Relaxed structures from a DFT study of these cases:
- an O vacancy with 2 N in place of 2 O beside it near the interface of amorphous SiO2 on amorphous InGaZnO4 (model 2)
- an O vacancy near the interface of amorphous SiO2 on amorphous InGaZnO4 (model 2)

They can include metastable forms and reference structures, such as a clean host or a free molecule. Learned potentials proposed many of the starting structures, and made any amorphous part.

A periodic cell (Ga20In20N2O147Si35Zn20, charge +1, net moment 1 μB), relaxed in r2SCAN:
244
Lattice="11 0 0 0 11 0 0 0 26.7144" pbc="T T T"
In 0.054 9.181 0.055
O 3.444 9.151 0.115
In 8.784 6.362 0.223
Zn 9.105 1.379 0.275
N 7.267 2.216 0.39
Zn 10.858 3.676 0.649
O 6.878 7.256 0.71
O 9.767 10.669 0.959
O 6.585 9.828 1.112
Ga 2.623 10.627 1.119
Zn 6.079 0.852 1.198
Zn 2.675 7.618 1.207
O 9.75 7.93 1.317
O 4.029 6.344 1.648
O 4.325 0.23 1.749
Zn 2.47 2.627 1.755
O 1.455 9.291 1.81
O 9.782 2.586 1.947
N 8.711 5.237 1.98
O 1.144 4.189 2.054
O 1.701 0.946 2.162
In 8.359 9.409 2.312
In 7.824 3.311 2.411
Zn 10.664 0.769 2.461
In 5.777 6.738 2.581
Zn 10.74 6.953 2.625
O 3.751 3.466 2.82
O 1.588 6.969 2.93
In 2.887 5.311 3.168
O 6.575 1.898 3.293
O 7.529 7.657 3.448
Ga 4.679 10.372 3.382
O 8.997 10.934 3.535
O 6.689 5.077 3.65
Ga 1.772 8.723 3.643
In 0.038 3.61 3.741
O 3.644 8.87 3.668
O 6.448 10.196 3.85
Ga 8.474 5.87 3.867
Zn 4.824 2.465 4.044
Zn 1.992 0.893 4.338
O 0.236 1.672 4.288
O 9.138 4.078 4.4
O 4.445 6.342 4.399
O 10.064 6.707 4.419
O 3.939 0.678 4.488
Ga 7.382 0.704 4.533
O 0.988 10.084 4.632
O 1.557 4.683 5.049
Zn 10.135 0.162 5.167
Zn 6.928 8.67 5.165
Ga 5.71 5.2 5.341
O 1.843 7.832 5.534
Ga 3.763 7.765 5.478
O 4.543 3.708 5.574
O 8.684 1.408 5.683
O 5.065 9.04 6.014
Ga 2.754 3.675 6.148
In 0.295 6.35 6.144
O 6.668 6.78 6.119
O 8.369 9.611 6.086
O 6.232 1.015 6.242
O 2.392 1.844 6.284
In 9.083 3.321 6.441
O 7.041 4.272 6.406
In 4.365 0.088 6.514
Ga 1.125 9.521 6.477
O 0.015 0.008 6.944
O 4.023 6.672 7.024
O 9.565 5.373 7.074
Zn 7.936 0.45 7.336
Zn 6.209 2.733 7.3
Ga 7.755 5.839 7.319
O 2.727 9.928 7.266
Ga 0.919 1.524 7.424
O 10.904 8.344 7.428
O 10.937 3.077 7.45
Zn 5.59 7.768 7.535
Ga 9.081 8.873 7.58
O 2.814 4.149 7.915
O 8.086 2.33 8.148
O 1.097 6.123 8.192
Ga 3.006 5.997 8.374
O 8.219 7.443 8.354
O 4.47 0.645 8.586
Zn 0.151 4.487 8.784
O 8.406 10.16 8.79
Zn 3.382 2.526 8.857
O 5.43 3.094 9.016
O 1.708 1.452 9.089
O 7.223 5.276 9.065
O 5.432 8.76 9.094
Ga 0.69 7.852 9.228
In 3.556 9.757 9.186
O 2.604 7.774 9.536
Ga 8.635 2.735 9.838
O 4.211 5.796 9.809
Ga 8.743 6.208 9.817
Ga 5.689 4.679 9.924
O 0.545 9.615 10.023
Zn 9.863 10.594 10.036
O 9.992 1.532 10.173
O 9.518 4.418 10.168
O 10.346 7.12 10.229
In 7.056 8.977 10.328
In 5.297 1.361 10.445
Ga 0.731 1.996 10.524
O 3.702 2.655 10.843
O 1.057 3.84 10.791
O 7.38 2.176 11.113
Ga 3.741 7.113 11.134
O 3.519 10.627 11.077
O 7.903 7.144 11.191
O 6.122 10.653 11.348
O 8.757 9.769 11.533
Ga 2.756 3.939 11.643
O 5.925 4.768 11.757
In 1.591 10.133 11.755
Zn 10.575 4.67 11.933
O 5.332 7.892 11.902
O 0.937 1.125 12.112
O 3.018 5.702 12.224
In 9.679 7.968 12.262
O 2.729 8.29 12.27
In 7.675 0.43 12.463
Zn 6.924 3.406 12.677
O 10.795 6.311 12.835
In 6.715 6.434 12.793
In 4.424 9.679 12.781
Zn 1.498 7.028 13.118
O 0.305 9.096 13.292
O 2.598 3.431 13.412
O 6.228 1.849 13.518
O 8.091 4.744 13.532
O 10.349 3.465 13.619
O 2.446 10.503 13.822
O 9.017 0.765 13.892
In 0.973 2.109 13.912
O 8.189 7.608 13.855
O 5.618 10.495 14.24
In 3.509 5.06 14.255
O 5.309 6.205 14.442
Si 1.137 9.858 14.496
Si 9.178 4.105 14.581
Si 5.646 1.016 14.795
O 0.181 0.07 15.05
O 2.175 6.477 15.002
Si 9.536 0.023 15.197
O 4.186 1.578 15.242
Si 8.176 8.139 15.383
O 8.944 9.545 15.38
O 8.306 3.067 15.48
O 4.019 8.205 15.643
O 9.853 5.049 15.731
Si 5.311 7.228 15.738
O 1.431 8.881 15.744
O 1.669 2.498 15.752
O 6.608 8.148 15.823
Si 2.502 7.712 16.008
O 6.613 1.196 16.105
Si 3.191 2.429 16.167
O 3.896 4.004 16.207
O 9.205 0.839 16.549
O 8.897 7.276 16.53
Si 7.997 1.911 16.56
O 5.121 6.229 17.002
Si 9.403 5.85 17.063
Si 4.664 4.761 17.481
O 2.471 7.332 17.566
O 3.203 1.936 17.695
O 8.233 5.121 17.919
O 5.924 3.912 17.954
O 7.993 2.49 18.081
O 10.601 6.096 18.121
O 0.735 0.85 18.426
Si 7.414 3.908 18.588
O 3.668 4.838 18.727
Si 2.062 1.758 18.816
Si 2.508 7.856 19.091
O 9.928 9.746 19.117
O 2.822 9.434 19.172
O 1.489 3.188 19.299
Si 10.835 0.056 19.526
Si 10.837 6.479 19.677
O 1.102 7.468 19.772
O 2.918 0.988 19.974
O 3.627 7.1 19.972
O 7.378 4.062 20.216
Si 3.779 5.517 20.198
O 9.627 7.362 20.327
O 9.818 1.024 20.379
Si 9.291 8.944 20.41
Si 2.523 10.476 20.385
O 0.085 5.098 20.51
O 7.674 9.097 20.645
O 0.935 10.514 20.601
Si 1.272 3.996 20.677
O 5.215 5.351 20.875
O 2.622 4.812 21.078
Si 6.392 4.439 21.456
O 9.85 9.8 21.72
O 3.223 9.99 21.732
Si 9.435 0.401 21.841
O 0.987 2.851 21.785
O 5.774 3.103 22.103
Si 7.273 9.719 22.108
O 7.848 0.26 22.202
O 5.703 9.713 22.387
O 7.046 5.294 22.691
O 4.474 1.008 22.83
Si 4.316 10.414 22.82
O 10.142 1.334 22.956
Si 0.467 2.254 23.179
O 7.966 8.769 23.232
Si 5.073 2.382 23.356
O 9.433 5.082 23.548
O 3.874 3.292 24.014
Si 7.919 5.331 24.031
O 1.467 1.339 24.076
O 0.299 3.518 24.157
O 0.9 6.052 24.214
O 3.817 9.957 24.279
O 6.171 2.134 24.539
Si 10.737 4.967 24.498
Si 8.668 8.383 24.605
O 8.108 6.779 24.848
O 3.186 7.439 24.758
O 10.217 8.506 24.934
O 7.368 4.369 25.242
Si 2.023 6.456 25.325
Si 3.935 8.761 25.35
O 5.515 8.467 25.529
Si 3.553 3.645 25.568
Si 1.333 1.407 25.703
Si 6.489 3.071 25.84
O 2.743 5.025 25.753
O 7.952 9.127 25.849
O 10.252 5.031 26.067
O 10.945 2.008 26.277
O 2.587 2.441 26.254
O 5.002 3.629 26.331
O 1.555 10.909 26.271
O 1.305 7.208 26.565
Si 6.623 8.689 26.663

A periodic cell (Ga20In20N2O147Si35Zn20, charge -2), relaxed in r2SCAN:
244
Lattice="11 0 0 0 11 0 0 0 26.7144" pbc="T T T"
In 8.033 5.246 0.077
O 1.162 6.967 0.084
O 3.437 9.037 0.199
In 10.79 9.316 0.303
Zn 8.869 1.653 0.424
N 7.532 3.134 0.488
Zn 5.692 0.293 0.607
Zn 10.77 3.518 0.622
O 6.561 6.797 0.79
O 6.508 9.481 0.883
O 9.391 10.84 0.917
Ga 2.492 10.509 1.145
Zn 0.079 6.007 1.485
Zn 2.637 7.66 1.51
Zn 2.422 2.536 1.717
O 3.822 6.165 1.69
O 4.146 0.093 1.764
O 1.317 9.214 1.816
O 1.131 4.142 1.935
N 9.188 5.507 1.896
O 1.511 0.882 2.119
O 9.816 2.593 2.095
O 9.871 8.382 2.175
In 8.112 9.7 2.331
Zn 10.518 0.788 2.496
In 5.527 6.818 2.677
In 8.031 3.749 2.821
O 1.279 6.779 2.886
O 3.377 3.244 3.163
In 2.776 5.254 3.243
Ga 8.959 6.878 3.153
O 7.38 7.875 3.38
O 4.079 8.5 3.378
Ga 4.666 10.225 3.35
O 6.53 5.119 3.505
Ga 0.442 8.361 3.485
O 8.991 0.091 3.588
O 6.715 2.239 3.554
In 0.135 3.523 3.737
O 6.472 10.395 3.721
Zn 4.874 2.459 3.989
Zn 1.944 0.648 4.107
O 3.838 0.509 4.428
Ga 7.394 0.86 4.549
O 0.39 1.66 4.506
O 9.377 4.145 4.528
O 4.306 6.159 4.513
O 0.727 9.908 4.538
O 10.152 7.273 4.566
O 1.561 4.65 5.119
Zn 6.86 8.728 5.131
Zn 10.143 0.181 5.206
Ga 5.811 5.154 5.225
Ga 3.674 7.742 5.342
O 1.797 7.783 5.554
O 4.666 3.628 5.671
O 8.697 1.391 5.792
O 4.984 9.071 5.886
Ga 2.845 3.649 6.131
In 0.27 6.327 6.106
O 6.619 6.795 6.116
O 8.262 9.634 6.116
O 6.183 1.008 6.248
In 9.126 3.319 6.447
O 7.126 4.287 6.358
Ga 1.115 9.426 6.385
In 4.271 0.143 6.474
O 2.587 1.828 6.502
O 0.066 10.951 6.947
O 3.917 6.825 7.056
Zn 6.132 2.798 7.184
O 9.601 5.379 7.206
O 2.679 9.927 7.242
Zn 7.844 0.456 7.346
Ga 7.754 5.864 7.26
Ga 0.969 1.468 7.399
Zn 5.527 7.815 7.432
O 10.938 2.997 7.523
O 10.874 8.341 7.468
Ga 9.07 8.881 7.538
O 2.826 4.165 7.903
O 8.029 2.347 8.16
O 1.087 6.13 8.227
Ga 2.988 5.99 8.342
O 8.209 7.465 8.361
O 4.464 0.601 8.589
Zn 0.075 4.519 8.698
Zn 3.341 2.483 8.789
O 8.39 10.163 8.787
O 5.408 3.091 8.969
O 7.189 5.293 9.026
O 1.681 1.386 9.123
O 5.423 8.741 9.05
In 3.543 9.723 9.131
Ga 0.654 7.828 9.213
O 2.568 7.797 9.607
Ga 8.604 2.733 9.819
O 4.161 5.771 9.818
Ga 8.72 6.188 9.772
Ga 5.659 4.676 9.871
Zn 9.852 10.594 10.003
O 0.474 9.561 10.075
O 9.93 1.519 10.243
O 9.477 4.404 10.189
In 7.081 8.961 10.219
O 10.338 7.058 10.253
In 5.308 1.359 10.371
Ga 0.686 1.978 10.505
O 3.696 2.624 10.814
O 1.032 3.799 10.844
O 7.349 2.162 11.111
Ga 3.677 7.094 11.123
O 3.49 10.567 11.053
O 7.882 7.128 11.163
O 6.108 10.624 11.3
O 8.741 9.738 11.516
Ga 2.75 3.897 11.618
O 5.914 4.737 11.724
In 1.581 10.095 11.741
Zn 10.56 4.672 11.905
O 5.287 7.84 11.881
O 0.899 1.079 12.094
O 2.965 5.668 12.226
In 9.663 7.936 12.215
O 2.711 8.257 12.336
In 7.672 0.407 12.392
Zn 6.892 3.379 12.667
In 6.68 6.412 12.738
In 4.439 9.648 12.704
O 10.755 6.28 12.88
Zn 1.455 7.012 13.14
O 0.282 9.048 13.304
O 2.618 3.375 13.403
O 6.197 1.81 13.506
O 10.335 3.435 13.627
O 8.056 4.702 13.571
O 8.153 7.557 13.83
O 2.409 10.507 13.819
O 8.952 0.675 13.893
In 0.966 2.073 13.865
In 3.47 5.037 14.23
O 5.581 10.435 14.214
O 5.277 6.166 14.42
Si 1.121 9.828 14.486
Si 9.163 4.055 14.59
Si 5.614 0.954 14.758
O 0.146 0.018 15.046
O 2.157 6.435 15.062
O 4.156 1.5 15.237
Si 9.509 10.934 15.177
Si 8.147 8.06 15.361
O 8.951 9.445 15.388
O 8.3 2.985 15.463
O 1.627 2.438 15.725
Si 5.287 7.172 15.721
O 4.01 8.165 15.666
O 1.432 8.861 15.746
O 9.839 4.962 15.787
O 6.582 8.095 15.815
Si 2.493 7.691 16.038
O 6.581 1.114 16.072
Si 3.149 2.357 16.138
O 3.861 3.927 16.169
O 9.168 0.735 16.535
Si 7.972 1.814 16.515
O 8.827 7.175 16.517
O 5.096 6.152 16.975
Si 9.358 5.78 17.1
Si 4.634 4.678 17.436
O 2.472 7.376 17.615
O 3.134 1.844 17.665
O 5.891 3.818 17.891
O 8.197 5.016 17.936
O 7.959 2.373 18.035
O 10.5 6.122 18.198
O 0.706 0.68 18.436
Si 7.371 3.776 18.554
O 3.61 4.745 18.659
Si 1.997 1.655 18.792
Si 2.54 7.794 19.172
O 1.392 3.083 19.251
O 9.812 9.676 19.328
O 2.932 9.345 19.376
Si 10.817 10.951 19.599
Si 10.819 6.45 19.758
O 1.121 7.396 19.816
O 2.867 0.945 19.972
O 3.645 6.955 19.988
O 7.333 3.813 20.164
Si 3.76 5.359 20.159
O 9.906 1.04 20.4
O 0.065 5.019 20.504
O 9.69 7.34 20.529
Si 2.533 10.454 20.502
O 0.937 10.378 20.632
Si 1.222 3.882 20.651
Si 9.28 8.902 20.705
O 5.189 5.101 20.784
O 2.59 4.676 21.024
O 7.699 8.949 21.102
Si 6.477 4.391 21.427
O 0.981 2.729 21.752
Si 9.392 0.513 21.86
O 9.835 9.906 21.911
O 3.187 10.191 21.924
O 7.773 0.45 21.974
O 7.307 5.513 22.209
O 5.961 3.204 22.382
O 5.66 9.801 22.438
Si 7.248 9.932 22.354
O 10.04 1.466 22.981
Si 4.329 10.508 23.011
O 4.62 1.082 23.12
Si 0.463 2.228 23.197
O 9.515 4.928 23.406
O 8.756 7.347 23.537
Si 5.225 2.488 23.625
Si 8.164 5.828 23.554
O 7.861 9.684 23.837
O 1.387 1.217 24.07
O 0.488 3.523 24.128
O 3.934 3.333 24.178
O 0.794 6.062 24.341
O 3.853 9.902 24.42
Si 10.7 4.872 24.488
Si 8.815 8.589 24.583
O 6.272 2.307 24.837
O 7.345 5.509 24.874
O 3 7.403 24.888
O 10.264 9.061 25.057
Si 3.907 8.634 25.438
Si 1.905 6.368 25.488
O 5.472 8.198 25.476
Si 1.212 1.299 25.704
Si 3.461 3.568 25.713
O 2.649 4.943 25.846
O 10.144 4.817 26.008
O 8.081 8.147 25.973
O 10.818 1.909 26.218
O 2.445 2.341 26.268
O 1.466 10.824 26.301
Si 6.144 2.452 26.494
Si 6.599 8.153 26.632
O 4.763 3.409 26.672

A periodic cell (Ga20In20N2O147Si35Zn20, charge +3, net moment 1 μB), relaxed in r2SCAN:
244
Lattice="11 0 0 0 11 0 0 0 26.7144" pbc="T T T"
In 9.015 6.649 0.024
Si 6.338 8.175 0.083
O 3.287 9.178 0.067
N 7.157 2.212 0.235
In 10.971 9.174 0.286
Zn 8.994 1.388 0.38
O 7.038 6.771 0.625
Zn 10.765 3.663 0.693
N 7.141 3.556 0.781
Ga 2.547 10.639 1.104
O 9.554 10.631 1.079
Zn 2.599 7.623 1.208
Zn 5.776 1.353 1.368
O 6.074 8.938 1.495
O 9.704 7.879 1.556
O 4.275 0.251 1.692
Zn 2.356 2.644 1.718
O 3.987 6.414 1.684
O 1.466 9.285 1.895
O 9.652 2.608 2.003
O 1.086 4.166 2.038
O 1.622 0.943 2.211
In 8.168 9.496 2.335
Zn 10.57 0.856 2.566
In 5.784 6.853 2.58
O 3.646 3.45 2.82
In 7.911 3.59 2.861
Zn 10.614 6.814 2.918
O 1.508 6.948 3.038
In 2.87 5.335 3.138
O 6.414 2.024 3.153
Ga 4.71 10.347 3.281
O 9.484 5.119 3.372
O 7.519 7.849 3.497
O 8.963 0.037 3.661
O 6.806 5.216 3.663
Ga 1.789 8.685 3.714
O 3.678 8.889 3.749
O 6.494 10.379 3.748
In 10.984 3.636 3.757
Zn 4.711 2.486 4.05
Zn 1.98 0.894 4.324
Ga 7.409 0.985 4.418
O 0.206 1.719 4.402
O 4.496 6.357 4.393
Ga 8.37 6.413 4.402
O 3.968 0.647 4.46
O 0.992 10.075 4.672
O 8.526 2.554 4.764
O 10.018 7.292 4.762
O 1.521 4.708 5.066
Zn 7.016 8.955 5.161
Zn 10.134 10.984 5.19
Ga 5.742 5.226 5.319
Ga 3.906 7.805 5.491
O 4.549 3.731 5.57
O 1.987 7.864 5.631
O 7.036 6.765 5.783
Ga 2.755 3.712 6.126
O 5.232 9.092 6.058
O 6.453 1.057 6.162
In 0.348 6.434 6.153
O 8.46 9.885 6.173
O 2.447 1.876 6.256
In 4.446 0.129 6.462
O 6.996 4.341 6.471
Ga 1.174 9.529 6.514
In 9.132 3.314 6.587
O 9.53 5.372 6.771
O 0.013 0.042 6.929
O 4.361 6.69 7.01
Zn 6.241 2.757 7.267
Ga 7.806 5.886 7.307
O 2.779 10.011 7.255
Ga 0.982 1.512 7.387
Zn 7.793 0.33 7.517
O 0.018 3.092 7.48
O 10.913 8.383 7.461
Zn 5.872 7.902 7.586
Ga 9.095 8.892 7.619
O 2.846 4.2 7.925
O 8.166 2.201 8.113
O 1.229 6.16 8.102
O 7.88 7.598 8.12
Ga 3.188 6.151 8.328
O 4.633 0.644 8.511
Zn 0.88 4.322 8.722
Zn 3.512 2.522 8.821
O 8.397 10.086 8.906
O 1.812 1.475 9.032
O 5.516 3.09 8.99
O 7.387 5.227 9.036
Ga 0.716 7.789 9.216
O 5.412 8.75 9.189
In 3.6 9.776 9.166
O 2.66 7.755 9.468
O 4.358 5.822 9.766
Ga 8.687 2.557 9.895
Ga 5.802 4.663 9.904
Ga 8.818 5.899 10.03
O 10.238 7.053 9.997
O 10.093 1.403 10.077
O 0.536 9.499 10.086
Zn 9.852 10.485 10.173
In 7.047 8.841 10.431
In 5.343 1.306 10.48
Ga 0.801 1.923 10.49
O 9.398 4.186 10.496
O 1.134 3.795 10.694
O 3.776 2.64 10.802
O 3.534 10.652 11.039
O 7.393 1.988 11.106
Ga 3.876 7.069 11.136
O 7.965 7.013 11.234
O 6.098 10.56 11.372
Ga 2.817 3.899 11.626
O 8.734 9.657 11.624
O 6.056 4.691 11.715
In 1.639 10.086 11.75
O 5.451 7.837 11.93
Zn 10.616 4.506 12.032
O 0.975 1.085 12.09
O 3.127 5.651 12.194
O 2.835 8.258 12.207
In 9.715 7.894 12.3
In 7.571 0.263 12.616
Zn 7.044 3.313 12.643
O 10.934 6.269 12.629
In 4.468 9.642 12.762
In 6.787 6.321 12.859
Zn 1.595 7.002 13.093
O 0.39 9.001 13.276
O 2.582 3.393 13.372
O 6.211 1.855 13.538
O 8.154 4.645 13.563
O 10.417 3.398 13.694
O 2.494 10.449 13.793
O 9.024 0.687 13.899
In 1.026 2.017 13.932
O 8.291 7.468 13.894
O 5.739 10.477 14.168
In 3.522 4.986 14.27
O 5.325 6.135 14.42
Si 1.188 9.8 14.483
Si 9.223 4.026 14.645
Si 5.674 0.981 14.808
O 0.217 0.018 14.996
O 2.206 6.445 14.976
Si 9.572 10.939 15.194
O 4.194 1.442 15.276
Si 8.221 8.051 15.408
O 9.027 9.439 15.353
O 8.367 2.97 15.517
O 4.057 8.154 15.608
Si 5.343 7.17 15.713
O 6.63 8.108 15.749
O 1.476 8.847 15.738
O 1.723 2.436 15.755
O 9.865 5.011 15.772
Si 2.542 7.673 16.002
O 6.651 1.112 16.102
Si 3.235 2.35 16.196
O 3.97 3.911 16.152
O 9.242 0.727 16.558
Si 8.037 1.805 16.582
O 8.849 7.197 16.606
O 5.168 6.161 16.966
Si 9.399 5.778 17.127
Si 4.692 4.695 17.447
O 2.508 7.328 17.559
O 3.243 1.915 17.737
O 5.926 3.836 17.962
O 8.259 4.994 17.968
O 7.992 2.364 18.094
O 10.593 6.073 18.168
O 0.806 0.753 18.367
Si 7.415 3.779 18.607
O 3.588 4.803 18.596
Si 2.081 1.698 18.837
Si 2.542 7.837 19.093
O 9.885 9.725 19.111
O 2.903 9.399 19.23
O 1.445 3.101 19.325
Si 10.863 0.002 19.463
Si 10.86 6.475 19.715
O 1.128 7.46 19.759
O 3.644 7.037 19.943
O 2.907 0.943 20.024
Si 3.762 5.446 20.082
O 7.373 3.84 20.233
O 9.917 1.074 20.266
O 9.678 7.371 20.399
Si 9.293 8.943 20.442
Si 2.517 10.425 20.433
O 0.111 5.089 20.54
O 5.245 5.231 20.598
O 0.921 10.415 20.553
Si 1.275 3.961 20.679
O 7.681 9.018 20.729
O 2.656 4.746 21.021
Si 6.314 4.336 21.36
Si 9.394 0.508 21.697
O 9.8 9.899 21.707
O 3.119 9.975 21.848
O 7.777 0.442 21.88
O 1.001 2.881 21.854
Si 7.242 9.902 22.03
O 5.566 3.118 22.099
O 5.664 9.852 22.207
O 6.937 5.327 22.485
Si 4.298 10.414 22.839
O 10.016 1.423 22.873
O 4.316 1.01 22.967
Si 0.351 2.282 23.179
Si 4.888 2.437 23.387
O 7.917 9.335 23.418
O 9.225 5.158 23.587
Si 7.672 5.464 23.885
O 3.638 3.328 24.009
O 1.271 1.323 24.124
O 0.109 3.523 24.186
O 0.613 6.1 24.286
O 4.079 9.801 24.314
Si 10.508 4.952 24.508
O 5.971 2.295 24.58
O 7.718 6.961 24.557
O 2.837 7.502 24.702
Si 8.243 8.517 24.717
O 7.072 4.54 25.059
Si 1.777 6.474 25.35
O 9.722 8.305 25.399
Si 3.814 8.622 25.361
Si 3.324 3.669 25.557
Si 1.132 1.398 25.735
Si 6.293 3.323 25.839
O 2.501 5.048 25.766
O 5.17 7.822 25.762
O 7.405 9.11 25.994
O 10.037 4.977 26.116
O 10.748 1.995 26.328
O 2.371 2.449 26.276
O 1.341 10.905 26.348
O 4.737 3.649 26.369
O 1.113 7.211 26.649

A periodic cell (Ga20In20N2O147Si35Zn20, charge -1, net moment 1 μB), relaxed in r2SCAN:
244
Lattice="11 0 0 0 11 0 0 0 26.7144" pbc="T T T"
In 8.092 5.328 0.098
O 1.136 7.036 0.092
O 3.49 9.124 0.193
In 10.848 9.283 0.287
Zn 8.925 1.629 0.407
N 7.549 3.079 0.401
Zn 5.689 0.23 0.589
Zn 10.775 3.536 0.645
O 6.567 6.834 0.786
O 6.595 9.54 0.798
O 9.439 10.822 0.921
Ga 2.507 10.558 1.128
Zn 0.125 6.036 1.507
Zn 2.764 7.752 1.607
O 4.172 0.267 1.703
Zn 2.441 2.555 1.734
O 3.83 6.141 1.678
O 1.355 9.249 1.821
N 9.202 5.503 1.917
O 1.128 4.157 1.953
O 1.537 0.905 2.114
O 9.782 2.605 2.088
O 9.909 8.363 2.168
In 8.164 9.701 2.33
Zn 10.538 0.814 2.52
In 5.529 6.85 2.665
In 8.065 3.78 2.903
O 1.32 6.811 2.899
O 4.172 8.563 3.049
O 3.408 3.275 3.155
Ga 8.979 6.891 3.17
In 2.795 5.277 3.255
Ga 4.697 10.268 3.284
O 7.409 7.895 3.363
O 6.738 2.25 3.533
O 6.521 5.139 3.507
Ga 0.456 8.374 3.477
O 9.013 0.086 3.6
O 6.493 10.417 3.678
In 0.166 3.532 3.765
Zn 4.899 2.49 3.991
Zn 1.95 0.634 4.126
O 3.85 0.493 4.395
O 0.366 1.631 4.445
Ga 7.404 0.865 4.545
O 4.307 6.239 4.517
O 9.413 4.16 4.563
O 10.174 7.271 4.569
O 0.758 9.884 4.558
O 1.573 4.649 5.12
Zn 6.85 8.723 5.112
Zn 10.14 0.171 5.225
Ga 5.803 5.178 5.232
O 1.801 7.741 5.64
Ga 3.646 7.655 5.554
O 4.656 3.656 5.661
O 8.697 1.396 5.794
O 4.945 9.024 5.823
Ga 2.84 3.633 6.14
In 0.241 6.312 6.144
O 6.635 6.798 6.104
O 8.238 9.63 6.118
O 6.173 1.007 6.224
O 7.122 4.282 6.345
O 2.564 1.8 6.44
Ga 1.106 9.413 6.411
In 4.263 0.131 6.459
In 9.131 3.314 6.481
O 0.074 10.95 6.946
Zn 6.137 2.796 7.192
O 9.59 5.369 7.223
O 4.004 6.738 7.152
O 2.698 9.889 7.235
Ga 7.75 5.85 7.265
Zn 7.836 0.454 7.352
Ga 0.976 1.465 7.409
O 10.96 3.003 7.516
Zn 5.605 7.813 7.455
O 10.855 8.33 7.474
Ga 9.048 8.875 7.547
O 2.812 4.134 7.912
O 8.025 2.342 8.165
O 1.082 6.111 8.246
Ga 2.974 5.954 8.401
O 8.182 7.456 8.355
O 4.457 0.601 8.576
Zn 3.352 2.476 8.816
Zn 0.105 4.483 8.763
O 8.381 10.159 8.79
O 5.409 3.08 8.971
O 7.177 5.283 9.024
O 5.435 8.774 9.03
O 1.694 1.374 9.121
In 3.541 9.721 9.143
Ga 0.648 7.82 9.226
O 2.571 7.777 9.606
Ga 8.6 2.715 9.835
Ga 8.709 6.176 9.777
Ga 5.659 4.658 9.888
O 4.139 5.727 9.864
Zn 9.839 10.58 10.019
O 0.476 9.559 10.065
O 9.943 1.509 10.214
O 9.468 4.391 10.197
O 10.319 7.059 10.248
In 7.065 8.953 10.25
In 5.309 1.345 10.378
Ga 0.694 1.96 10.508
O 3.7 2.616 10.824
O 1.03 3.794 10.818
O 7.347 2.14 11.119
Ga 3.669 7.08 11.147
O 3.481 10.558 11.058
O 7.869 7.116 11.164
O 6.094 10.614 11.309
O 8.729 9.729 11.524
Ga 2.746 3.892 11.622
O 5.922 4.721 11.732
In 1.57 10.082 11.745
Zn 10.548 4.648 11.921
O 5.283 7.838 11.876
O 0.896 1.07 12.096
O 2.951 5.657 12.244
In 9.652 7.924 12.225
O 2.701 8.245 12.34
In 7.645 0.386 12.427
Zn 6.9 3.367 12.68
In 6.675 6.4 12.748
In 4.419 9.639 12.724
O 10.748 6.268 12.871
Zn 1.447 6.992 13.15
O 0.274 9.041 13.3
O 2.602 3.358 13.399
O 6.189 1.808 13.517
O 10.335 3.425 13.632
O 8.06 4.694 13.574
O 8.145 7.551 13.83
O 2.408 10.489 13.82
O 8.957 0.673 13.893
In 0.959 2.055 13.878
In 3.46 5.011 14.244
O 5.593 10.431 14.209
O 5.267 6.153 14.416
Si 1.116 9.813 14.487
Si 9.164 4.048 14.597
Si 5.612 0.946 14.77
O 0.145 0.009 15.045
O 2.144 6.417 15.056
Si 9.507 10.927 15.179
O 4.15 1.48 15.25
Si 8.137 8.056 15.361
O 8.943 9.441 15.382
O 8.301 2.977 15.468
O 1.626 2.425 15.733
Si 5.278 7.161 15.717
O 3.998 8.151 15.656
O 1.42 8.842 15.743
O 9.838 4.958 15.79
O 6.57 8.089 15.807
Si 2.482 7.672 16.031
O 6.582 1.105 16.079
Si 3.146 2.341 16.152
O 3.859 3.912 16.175
O 9.17 0.727 16.539
Si 7.974 1.806 16.522
O 8.817 7.171 16.516
O 5.092 6.143 16.972
Si 9.351 5.778 17.101
Si 4.632 4.67 17.438
O 2.462 7.346 17.603
O 3.131 1.838 17.681
O 5.887 3.808 17.897
O 8.19 5.012 17.936
O 7.96 2.366 18.042
O 10.489 6.126 18.201
O 0.691 0.695 18.44
Si 7.369 3.769 18.552
O 3.611 4.744 18.663
Si 1.988 1.659 18.803
Si 2.53 7.792 19.152
O 1.392 3.091 19.259
O 2.913 9.348 19.328
O 9.781 9.697 19.329
Si 10.801 10.96 19.596
Si 10.81 6.461 19.757
O 1.114 7.406 19.808
O 2.845 0.937 19.988
O 3.639 6.967 19.979
O 7.326 3.809 20.167
Si 3.756 5.373 20.154
O 9.909 1.052 20.418
O 0.061 5.034 20.51
O 9.684 7.354 20.531
Si 2.511 10.431 20.475
O 0.917 10.357 20.616
Si 1.22 3.901 20.65
Si 9.271 8.914 20.705
O 5.187 5.123 20.786
O 2.59 4.69 21.028
O 7.691 8.96 21.114
Si 6.462 4.388 21.416
O 0.978 2.754 21.759
Si 9.4 0.524 21.877
O 9.828 9.912 21.922
O 3.17 10.111 21.888
O 7.78 0.463 22.012
O 7.294 5.479 22.241
O 5.926 3.199 22.369
O 5.662 9.847 22.446
Si 7.252 9.943 22.365
O 4.485 1.102 23.022
O 10.044 1.483 22.998
Si 4.292 10.505 22.965
Si 0.467 2.25 23.199
O 9.518 4.893 23.425
Si 5.12 2.474 23.548
O 8.754 7.305 23.548
Si 8.165 5.787 23.57
O 7.855 9.655 23.848
O 1.39 1.233 24.069
O 3.887 3.366 24.149
O 0.52 3.539 24.149
O 0.778 6.096 24.352
O 3.858 9.941 24.406
Si 10.713 4.881 24.497
Si 8.833 8.565 24.569
O 6.15 2.186 24.786
O 7.355 5.438 24.904
O 2.984 7.454 24.909
O 10.274 9.051 25.048
Si 3.913 8.679 25.429
Si 1.88 6.426 25.503
O 5.476 8.22 25.458
Si 1.208 1.317 25.697
Si 3.407 3.61 25.678
O 2.626 4.991 25.85
O 10.155 4.831 26.023
O 8.105 8.086 25.956
O 10.818 1.931 26.224
O 2.44 2.372 26.262
O 1.47 10.844 26.29
Si 6.143 2.619 26.361
O 4.753 3.459 26.614
Si 6.618 8.166 26.595
